Relaxed structures from a DFT study of gaseous TaOF; name: fluorooxotantalum

They can include metastable forms and fragments. An ion may have rearranged or come apart. Learned potentials proposed many of the starting structures.

The neutral form of TaOF (1 F, 1 O and 1 Ta atoms, singlet), relaxed in ωB97X-D3(BJ):
3
pbc="F F F"
Ta -0.33 0.463 -0.357
O -0.506 0.386 1.327
F 0.836 -0.848 -0.97

The cation of TaOF (1 F, 1 O and 1 Ta atoms, charge +1, doublet), relaxed in ωB97X-D3(BJ):
3
pbc="F F F"
Ta -0.325 0.505 -0.376
O -0.46 0.325 1.273
F 0.785 -0.83 -0.896

The anion of TaOF (1 F, 1 O and 1 Ta atoms, charge -1, doublet), relaxed in ωB97X-D3(BJ):
3
pbc="F F F"
Ta -0.287 0.407 -0.253
O -0.58 0.427 1.462
F 0.867 -0.834 -1.209
